Relaxed surfaces of CAc4SeIrI (C2/m)

Miller indices refer to the conventional cell with roughly a = 7.5 Å, b = 4.3 Å, c = 32.2 Å, beta = 98.1°. A slab's termination, or an adsorbate's site, needn't be the most stable one. Unless it was free, the lattice is the bulk crystal's, which may come from another functional.

A (001) slab (8 Ac, 2 C, 2 I, 2 Ir and 2 Se atoms, net moment 0.9 μB), relaxed in r2SCAN with the first 11 atoms held:
16
Lattice="4.3013 0 0 2.1506 3.7787 0 0 0 45.285" pbc="T T F"
Se 4.301 2.128 13.371
Ac 2.151 0.945 15.36
C 2.151 3.225 16.672
C 4.301 0.553 17.371
Ac 4.301 2.833 18.683
Se 2.151 1.651 20.672
Ac 4.301 0.382 22.889
Ir 4.301 2.901 24.6
Ac 2.151 1.637 26.143
I 4.301 0.365 29.015
Ac 4.301 2.868 31.597
Ac 4.301 2.142 7.962
Ir 2.151 0.877 9.458
Ac 2.151 3.398 11.195
Ac 4.301 0.374 34.872
I 4.301 2.875 37.204
